Relaxed point defects in Tl2HfO3 (P21/m)

Each is one defect in a periodic cell, named by the atoms that it adds and removes. Nearby atoms may have rearranged, and its site needn't be the most stable one. Unless it was free, the lattice is the bulk crystal's, which may come from another functional.

One interstitial Sc atom (Hf8O24ScTl16, charge +3), loosely relaxed in r2SCAN+rVV10:
49
Lattice="7.3871 -6.5548 0.307 -7.3871 -6.5548 -0.307 -5.4704 0 -8.958" pbc="T T T"
Tl -7.134 -10.641 -9.008
Tl -7.187 -7.363 -8.983
Tl -7.268 -4.105 -8.994
O -4.58 -10.709 -7.167
O -4.601 -7.312 -7.168
O -9.328 -5.606 -7.208
O -4.236 -3.974 -7.079
O -4.224 -0.91 -7.105
O -2.123 -8.988 -6.861
O -1.951 -5.838 -6.891
O -1.768 -2.45 -6.817
Hf -9.873 -7.289 -6.261
Sc -5.014 -2.436 -6.223
Tl -6.173 -9.009 -6.072
Tl -6.016 -5.635 -6.083
Hf -3.017 -10.671 -5.937
Hf -3.049 -7.321 -5.93
Hf -2.501 -4.156 -5.948
Tl 1.36 -5.794 -5.738
Tl -0.326 -8.96 -5.464
O -3.632 -2.424 -4.853
O -3.652 -12.333 -4.844
O -3.828 -9 -4.815
O -3.681 -5.653 -4.838
O -8.982 -7.35 -4.443
O -1.698 -10.53 -4.228
O -1.729 -7.429 -4.214
O -1.621 -4.081 -4.122
Tl -6.736 -7.351 -3.209
Hf -2.584 -12.281 -3.029
Hf -2.681 -8.993 -3.018
Hf -2.625 -5.706 -3.013
Hf -2.55 -2.434 -2.998
Tl 0.71 -10.635 -2.77
Tl 0.617 -4.08 -2.85
Tl 0.612 -7.32 -2.74
O -3.448 -10.661 -2.13
O -3.461 -7.336 -2.111
O -3.406 -4.063 -2.091
O -0.926 -12.239 -1.871
O -1.01 -8.988 -1.856
O 4.01 -7.339 -1.782
O -0.988 -5.725 -1.834
O -0.929 -2.434 -1.827
Tl -5.48 -5.726 -0.332
Tl 2.257 -2.451 -0.213
Tl 2.072 -5.72 -0.061
Tl 1.833 -8.978 0.025
Tl 5.723 -7.349 0.233

One interstitial Sc atom (Hf8O24ScTl16, charge +1), loosely relaxed in r2SCAN+rVV10:
49
Lattice="7.3871 -6.5548 0.307 -7.3871 -6.5548 -0.307 -5.4704 0 -8.958" pbc="T T T"
Tl -7.094 -10.655 -9.003
Tl -7.136 -7.323 -8.976
Tl -7.541 -4.034 -8.867
Tl 0.194 -7.423 -8.69
O -4.517 -7.33 -7.15
O -9.342 -5.65 -7.183
O -3.973 -4.055 -7.244
O -4.592 -10.742 -7.132
O -4.223 -0.986 -7.149
O -1.772 -5.904 -6.802
O -1.656 -2.445 -6.782
O -2.018 -9.054 -6.716
Sc -4.942 -2.631 -6.406
Hf -9.91 -7.347 -6.277
Tl -6.037 -5.665 -6.179
Tl -6.129 -9.018 -6.031
Hf -2.37 -4.19 -5.969
Hf -3.028 -10.701 -5.913
Hf -2.96 -7.352 -5.927
Tl 1.33 -5.871 -5.723
Tl -0.228 -9.138 -5.28
O -3.684 -12.381 -4.851
O -3.639 -5.65 -4.913
O -3.626 -2.514 -4.935
O -3.845 -9.028 -4.807
O -9.009 -7.386 -4.465
O -1.748 -10.61 -4.19
O -1.761 -7.45 -4.16
O -1.579 -4.112 -4.11
Tl -6.778 -7.371 -3.272
Hf -2.578 -2.476 -3.054
Hf -2.622 -12.312 -3.03
Hf -2.715 -9.011 -3.018
Hf -2.692 -5.738 -3.042
Tl 0.574 -7.342 -2.7
Tl 0.564 -4.116 -2.687
Tl 0.793 -10.651 -2.592
O -3.559 -4.084 -2.287
O -3.555 -7.362 -2.156
O -3.487 -10.694 -2.133
O 3.911 -7.397 -1.909
O -0.992 -12.311 -1.846
O -1.088 -8.988 -1.824
O -1.121 -5.737 -1.812
O -1.003 -2.447 -1.834
Tl -5.63 -5.754 -0.265
Tl 2.312 -2.48 -0.29
Tl 2.217 -9.017 -0.101
Tl 1.993 -5.842 -0.047

One interstitial Sc atom (Hf8O24ScTl16, charge +2, atomic moments summing to 0.5 μB), loosely relaxed in r2SCAN+rVV10:
49
Lattice="7.3871 -6.5548 0.307 -7.3871 -6.5548 -0.307 -5.4704 0 -8.958" pbc="T T T"
Tl -7.121 -10.633 -9.004
Tl -7.182 -7.336 -8.96
Tl -7.307 -4.057 -8.955
O -4.563 -10.684 -7.172
O -4.59 -7.272 -7.182
O -9.366 -5.629 -7.216
O -4.061 -4.008 -7.182
O -4.289 -0.966 -7.077
O -2.123 -8.979 -6.855
O -1.88 -5.872 -6.852
O -1.721 -2.421 -6.793
Hf -9.925 -7.306 -6.26
Sc -4.994 -2.607 -6.268
Tl -6.199 -8.962 -6.062
Tl -6.142 -5.613 -6.028
Hf -2.415 -4.164 -5.951
Hf -3.008 -10.657 -5.938
Hf -3.064 -7.305 -5.922
Tl 1.364 -5.8 -5.744
Tl -0.294 -8.891 -5.506
O -3.659 -5.619 -4.854
O -3.626 -2.486 -4.875
O -3.664 -12.317 -4.836
O -3.823 -8.992 -4.809
O -9.018 -7.362 -4.446
O -1.69 -10.524 -4.231
O -1.751 -7.404 -4.185
O -1.585 -4.084 -4.099
Tl -6.692 -7.365 -3.254
Hf -2.587 -12.28 -3.03
Hf -2.666 -8.986 -3.017
Hf -2.635 -5.705 -3.007
Hf -2.552 -2.445 -3
Tl 0.702 -10.644 -2.804
Tl 0.647 -4.071 -2.801
Tl 0.606 -7.3 -2.744
O -3.435 -10.653 -2.124
O -3.468 -7.34 -2.105
O -3.448 -4.063 -2.126
O -0.921 -12.241 -1.888
O -1.002 -8.984 -1.851
O 4.003 -7.341 -1.798
O -1.022 -5.715 -1.8
O -0.957 -2.437 -1.803
Tl -5.564 -5.745 -0.3
Tl 2.237 -2.45 -0.265
Tl 1.898 -8.978 -0.013
Tl 2.017 -5.75 -0.016
Tl 5.712 -7.333 0.235

One interstitial Sc atom (Hf8O24ScTl16, charge +3), loosely relaxed in HSE06:
49
Lattice="7.3871 -6.5548 0.307 -7.3871 -6.5548 -0.307 -5.4704 0 -8.958" pbc="T T T"
Tl -7.196 -7.367 -9.009
Tl -7.258 -4.115 -9.019
O -4.579 -10.713 -7.156
O -4.597 -7.311 -7.156
O -9.348 -5.609 -7.202
O -4.25 -3.966 -7.058
O -4.233 -0.915 -7.091
O -1.972 -5.831 -6.883
O -2.121 -8.99 -6.846
O -1.777 -2.448 -6.8
Hf -9.888 -7.286 -6.258
Sc -4.996 -2.432 -6.209
Tl -6.161 -9.009 -6.089
Tl -6.018 -5.638 -6.099
Hf -3.024 -10.677 -5.92
Hf -3.052 -7.319 -5.915
Hf -2.515 -4.152 -5.943
Tl 1.358 -5.799 -5.753
Tl -0.343 -8.962 -5.468
O -3.653 -12.333 -4.834
O -3.83 -9.001 -4.811
O -3.677 -5.657 -4.832
O -3.63 -2.423 -4.846
O -8.991 -7.349 -4.446
O -1.699 -10.529 -4.234
O -1.726 -7.436 -4.223
O -1.624 -4.08 -4.127
Tl -6.748 -7.346 -3.22
Hf -2.577 -12.278 -3.034
Hf -2.67 -8.996 -3.028
Hf -2.611 -5.707 -3.02
Hf -2.546 -2.434 -3.003
Tl 0.609 -4.082 -2.865
Tl 0.703 -10.622 -2.767
Tl 0.612 -7.332 -2.747
O -3.436 -10.66 -2.133
O -3.448 -7.338 -2.124
O -3.385 -4.067 -2.098
O -0.923 -12.232 -1.878
O -1.012 -8.983 -1.858
O 4.03 -7.339 -1.786
O -0.977 -5.732 -1.848
O -0.925 -2.434 -1.836
Tl -5.482 -5.723 -0.302
Tl 2.258 -2.444 -0.185
Tl -1.667 -10.64 -0.075
Tl 1.842 -8.974 0.044
Tl 2.071 -5.713 -0.036
Tl 5.732 -7.351 0.212

One interstitial Sc atom (Hf8O24ScTl16, charge +2, atomic moments summing to 0.4 μB), loosely relaxed in HSE06:
49
Lattice="7.3871 -6.5548 0.307 -7.3871 -6.5548 -0.307 -5.4704 0 -8.958" pbc="T T T"
Tl -7.191 -7.338 -8.984
Tl -7.289 -4.061 -8.981
O -4.558 -10.694 -7.162
O -4.586 -7.275 -7.179
O -9.38 -5.635 -7.205
O -4.06 -3.993 -7.175
O -4.296 -0.973 -7.063
O -2.122 -8.981 -6.84
O -1.899 -5.867 -6.846
O -1.722 -2.416 -6.773
Hf -9.941 -7.31 -6.253
Sc -4.977 -2.606 -6.259
Tl -6.195 -8.957 -6.082
Tl -6.153 -5.627 -6.031
Hf -3.014 -10.665 -5.919
Hf -3.074 -7.299 -5.911
Hf -2.419 -4.16 -5.947
Tl 1.367 -5.805 -5.749
Tl -0.312 -8.881 -5.51
O -3.628 -2.49 -4.869
O -3.665 -12.318 -4.826
O -3.827 -8.992 -4.807
O -3.652 -5.617 -4.848
O -1.689 -10.523 -4.237
O -1.749 -7.407 -4.197
O -1.586 -4.081 -4.1
O -1.64 -0.809 -4.141
Tl -6.693 -7.371 -3.262
Hf -2.58 -12.281 -3.034
Hf -2.654 -8.988 -3.031
Hf -2.621 -5.705 -3.014
Hf -2.548 -2.445 -3.002
Tl 0.691 -10.632 -2.802
Tl 0.635 -4.072 -2.817
Tl 0.601 -7.304 -2.749
O -3.421 -10.651 -2.131
O -3.456 -7.341 -2.118
O -3.431 -4.067 -2.13
O -0.914 -12.235 -1.899
O -1.003 -8.977 -1.851
O 4.018 -7.342 -1.799
O -1.015 -5.722 -1.804
O -0.96 -2.444 -1.8
Tl -5.558 -5.739 -0.271
Tl 2.23 -2.449 -0.256
Tl -1.653 -10.633 -0.072
Tl 1.893 -8.978 0.012
Tl 2.004 -5.74 0.012
Tl 5.726 -7.326 0.207

One interstitial Sc atom (Hf8O24ScTl16, charge +1), loosely relaxed in HSE06:
49
Lattice="7.3871 -6.5548 0.307 -7.3871 -6.5548 -0.307 -5.4704 0 -8.958" pbc="T T T"
Tl -7.152 -7.318 -8.999
Tl -7.564 -4.03 -8.861
Tl 0.207 -7.43 -8.714
O -9.362 -5.652 -7.179
O -4.001 -4.032 -7.216
O -4.595 -10.753 -7.118
O -4.515 -7.324 -7.136
O -4.23 -1.001 -7.123
O -1.796 -5.891 -6.811
O -1.67 -2.444 -6.764
O -2.005 -9.053 -6.696
Sc -4.941 -2.617 -6.38
Hf -9.914 -7.344 -6.267
Tl -6.039 -5.675 -6.184
Tl -6.11 -9.018 -6.057
Hf -2.384 -4.188 -5.965
Hf -3.033 -10.701 -5.906
Hf -2.954 -7.348 -5.924
Tl 1.332 -5.876 -5.715
Tl -0.222 -9.143 -5.288
O -3.628 -5.654 -4.91
O -3.634 -2.511 -4.931
O -3.682 -12.375 -4.844
O -3.843 -9.027 -4.811
O -1.75 -10.602 -4.196
O -1.755 -7.457 -4.17
O -1.627 -0.83 -4.157
O -1.577 -4.114 -4.118
Tl -6.792 -7.377 -3.283
Hf -2.682 -5.744 -3.051
Hf -2.57 -2.477 -3.057
Hf -2.622 -12.315 -3.03
Hf -2.712 -9.011 -3.027
Tl 0.573 -7.359 -2.697
Tl 0.553 -4.123 -2.688
Tl 0.799 -10.64 -2.597
O -3.548 -4.087 -2.309
O -3.541 -7.364 -2.165
O -3.473 -10.693 -2.14
O -0.99 -12.308 -1.855
O 3.923 -7.4 -1.913
O -1.097 -8.979 -1.822
O -1.111 -5.741 -1.825
O -0.999 -2.45 -1.841
Tl 2.333 -2.479 -0.273
Tl -5.653 -5.745 -0.244
Tl -1.622 -10.658 -0.071
Tl 2.279 -9.017 -0.116
Tl 1.963 -5.844 -0.021
